Relaxed structures: Pm-3m NbIr3(100) on P63/mmc Ru(10-10)

3 cells of NbIr3(100) on 4 of Ru(10-10), with [011] along [1-210]; the film is strained by +3.5% and −1.8% in the plane and −0.5% along its normal. The learned potential PET-MAD placed the film on the substrate, for up to three pairs of terminations. DFT then relaxed up to 6 Å on each side of the interface, with the rest of the substrate held and the rest of the film rigid, and the same atoms of each slab alone.

The interface (27 Ir, 9 Nb and 40 Ru atoms), relaxed in r2SCAN+rVV10:
76
Lattice="-5.3983 0 0 -2.6992 -8.5338 0 0 0 34.56" pbc="T T F"
Ru -5.397 -5.338 6.582
Ru -2.698 -5.338 6.582
Ru -5.397 -1.071 6.582
Ru -2.698 -1.071 6.582
Ru -6.746 -7.471 7.244
Ru -4.047 -7.471 7.244
Ru -4.047 -3.204 7.244
Ru -1.348 -3.204 7.244
Ru -6.749 -5.335 8.768
Ru -4.05 -5.335 8.768
Ru -4.05 -1.068 8.768
Ru -1.35 -1.068 8.768
Ru -5.399 -7.469 9.537
Ru -2.699 -7.469 9.537
Ru -5.399 -3.202 9.537
Ru -2.699 -3.202 9.537
Ru -5.399 -5.334 11.122
Ru -2.7 -5.334 11.122
Ru -5.399 -1.067 11.122
Ru -2.7 -1.067 11.122
Ru -6.749 -7.454 11.89
Ru -4.049 -7.454 11.888
Ru -4.05 -3.215 11.888
Ru -1.35 -3.215 11.89
Ru -4.042 -1.071 13.421
Ru -1.357 -1.064 13.421
Ru -6.748 -5.334 13.528
Ru -4.049 -5.334 13.532
Ru -2.7 -7.46 14.205
Ru -5.399 -7.449 14.225
Ru -5.399 -3.208 14.204
Ru -2.7 -3.219 14.225
Ru -5.399 -1.067 15.644
Ru -2.7 -1.067 15.675
Ru -2.702 -5.372 15.903
Ru -5.397 -5.296 15.903
Ru -6.762 -7.606 16.517
Ru -4.038 -7.608 16.518
Ru -4.06 -3.061 16.518
Ru -1.337 -3.062 16.517
Nb -5.399 -1.066 18.335
Ir -2.7 -1.068 18.323
Ir -2.702 -6.732 18.556
Nb -5.401 -6.624 18.551
Nb -2.697 -4.043 18.552
Ir -5.397 -3.937 18.556
Ir -6.747 -8.215 20.346
Ir -4.054 -8.216 20.344
Ir -4.045 -2.453 20.344
Ir -1.352 -2.453 20.346
Ir -6.748 -5.334 20.476
Ir -4.049 -5.334 20.475
Ir -2.7 -6.785 22.334
Ir -5.399 -3.883 22.334
Nb -5.399 -1.067 22.344
Ir -2.7 -1.067 22.306
Nb -5.398 -6.781 22.36
Nb -2.7 -3.887 22.36
Ir -6.749 -8.178 24.244
Ir -4.049 -8.179 24.242
Ir -6.748 -5.334 24.242
Ir -4.05 -5.334 24.244
Ir -4.049 -2.49 24.242
Ir -1.351 -2.489 24.244
Ir -2.7 -6.759 26.207
Ir -5.399 -3.915 26.207
Ir -2.7 -1.07 26.207
Nb -5.398 -6.755 26.272
Nb -2.699 -3.91 26.272
Nb -5.398 -1.066 26.272
Ir -6.746 -8.181 28.017
Ir -4.047 -8.183 28.017
Ir -6.746 -5.338 28.017
Ir -4.047 -5.336 28.017
Ir -4.047 -2.494 28.017
Ir -1.348 -2.491 28.017

The strained slab of Pm-3m NbIr3(100) alone (27 Ir and 9 Nb atoms), relaxed in r2SCAN+rVV10:
36
Lattice="-5.3983 0 0 -2.6992 -8.5338 0 0 0 23.04" pbc="T T F"
Nb -5.399 -6.752 6.75
Ir -2.7 -6.755 6.794
Ir -5.399 -3.909 6.794
Nb -2.7 -3.909 6.75
Nb -5.399 -1.064 6.75
Ir -2.7 -1.065 6.794
Ir -6.749 -8.177 8.63
Ir -4.05 -8.177 8.629
Ir -6.749 -5.332 8.629
Ir -4.05 -5.332 8.63
Ir -4.05 -2.487 8.629
Ir -1.351 -2.487 8.63
Nb -5.399 -6.753 10.62
Ir -2.7 -6.754 10.576
Ir -5.399 -3.91 10.576
Nb -2.7 -3.908 10.62
Nb -5.399 -1.064 10.62
Ir -2.7 -1.065 10.576
Ir -6.75 -8.176 12.495
Ir -4.049 -8.176 12.493
Ir -6.748 -5.332 12.493
Ir -4.05 -5.331 12.495
Ir -4.049 -2.487 12.493
Ir -1.351 -2.486 12.495
Nb -5.399 -6.753 14.523
Ir -2.7 -6.757 14.458
Ir -5.399 -3.912 14.458
Nb -2.699 -3.908 14.523
Nb -5.399 -1.063 14.523
Ir -2.7 -1.068 14.458
Ir -6.747 -8.178 16.267
Ir -4.048 -8.181 16.268
Ir -6.747 -5.336 16.268
Ir -4.047 -5.333 16.267
Ir -4.048 -2.491 16.268
Ir -1.348 -2.489 16.267

The interface (27 Ir, 9 Nb and 40 Ru atoms), relaxed in r2SCAN+rVV10:
76
Lattice="-5.3983 0 0 -2.6992 -8.5338 0 0 0 34.56" pbc="T T F"
Ru -5.397 -5.338 6.575
Ru -2.698 -5.338 6.575
Ru -5.397 -1.071 6.575
Ru -2.698 -1.071 6.575
Ru -6.746 -7.471 7.237
Ru -4.047 -7.471 7.237
Ru -4.047 -3.204 7.237
Ru -1.348 -3.204 7.237
Ru -6.749 -5.335 8.761
Ru -4.05 -5.335 8.761
Ru -4.05 -1.068 8.761
Ru -1.35 -1.068 8.761
Ru -5.399 -7.469 9.53
Ru -2.699 -7.469 9.53
Ru -5.399 -3.202 9.53
Ru -2.699 -3.202 9.53
Ru -5.399 -5.334 11.115
Ru -2.7 -5.334 11.115
Ru -5.399 -1.067 11.115
Ru -2.7 -1.067 11.115
Ru -6.749 -7.458 11.875
Ru -4.05 -7.458 11.878
Ru -4.048 -3.21 11.878
Ru -1.35 -3.211 11.875
Ru -4.051 -1.068 13.429
Ru -1.348 -1.067 13.429
Ru -6.748 -5.334 13.513
Ru -4.049 -5.334 13.499
Ru -5.401 -7.462 14.208
Ru -2.698 -7.459 14.209
Ru -5.4 -3.209 14.209
Ru -2.697 -3.207 14.207
Ru -5.398 -1.067 15.662
Ru -2.699 -1.068 15.661
Ru -5.395 -5.337 15.838
Ru -2.703 -5.332 15.838
Ru -6.749 -7.584 16.518
Ru -4.05 -7.559 16.501
Ru -4.05 -3.109 16.501
Ru -1.344 -3.084 16.517
Ir -5.398 -1.066 18.301
Ir -2.698 -1.064 18.297
Ir -5.412 -6.683 18.519
Ir -2.69 -6.682 18.518
Ir -5.406 -3.979 18.521
Ir -2.685 -3.978 18.52
Nb -4.05 -8.19 20.222
Nb -4.046 -2.471 20.223
Ir -6.751 -8.216 20.29
Ir -1.345 -2.446 20.291
Nb -6.748 -5.331 20.416
Ir -4.048 -5.332 20.423
Ir -5.394 -6.787 22.297
Ir -2.702 -6.787 22.296
Ir -5.394 -3.876 22.296
Ir -2.702 -3.876 22.297
Ir -5.398 -1.064 22.271
Ir -2.698 -1.064 22.275
Ir -6.748 -8.177 24.21
Nb -4.047 -8.173 24.156
Nb -6.746 -5.329 24.156
Ir -4.049 -5.332 24.21
Nb -4.047 -2.484 24.156
Ir -1.35 -2.488 24.21
Ir -5.398 -6.755 26.163
Ir -2.7 -6.756 26.163
Ir -5.399 -3.911 26.163
Ir -2.699 -3.911 26.163
Ir -5.398 -1.066 26.163
Ir -2.7 -1.066 26.163
Ir -6.746 -8.179 28.012
Nb -4.046 -8.173 28.018
Nb -6.745 -5.329 28.018
Ir -4.047 -5.334 28.012
Nb -4.046 -2.484 28.018
Ir -1.348 -2.49 28.012

The strained slab of Pm-3m NbIr3(100) alone (27 Ir and 9 Nb atoms), relaxed in r2SCAN+rVV10:
36
Lattice="-5.3983 0 0 -2.6992 -8.5338 0 0 0 23.04" pbc="T T F"
Ir -5.395 -6.75 6.765
Ir -2.696 -6.75 6.758
Ir -5.395 -3.905 6.758
Ir -2.696 -3.905 6.765
Ir -5.395 -1.061 6.765
Ir -2.696 -1.061 6.758
Nb -4.045 -8.172 8.49
Nb -6.745 -5.327 8.49
Nb -4.045 -2.482 8.49
Ir -6.745 -8.172 8.604
Ir -4.045 -5.328 8.604
Ir -1.346 -2.483 8.604
Ir -5.395 -6.75 10.538
Ir -2.696 -6.75 10.532
Ir -5.395 -3.906 10.532
Ir -2.696 -3.906 10.538
Ir -5.395 -1.061 10.538
Ir -2.696 -1.061 10.532
Nb -4.044 -8.17 12.406
Nb -6.743 -5.326 12.406
Nb -4.044 -2.481 12.406
Ir -6.745 -8.174 12.46
Ir -4.046 -5.329 12.46
Ir -1.347 -2.485 12.46
Ir -5.395 -6.752 14.413
Ir -2.697 -6.753 14.413
Ir -5.396 -3.908 14.413
Ir -2.696 -3.908 14.413
Ir -5.395 -1.063 14.413
Ir -2.697 -1.063 14.413
Ir -6.743 -8.176 16.261
Nb -4.043 -8.17 16.268
Nb -6.742 -5.326 16.268
Ir -4.044 -5.331 16.261
Nb -4.043 -2.481 16.268
Ir -1.345 -2.486 16.261
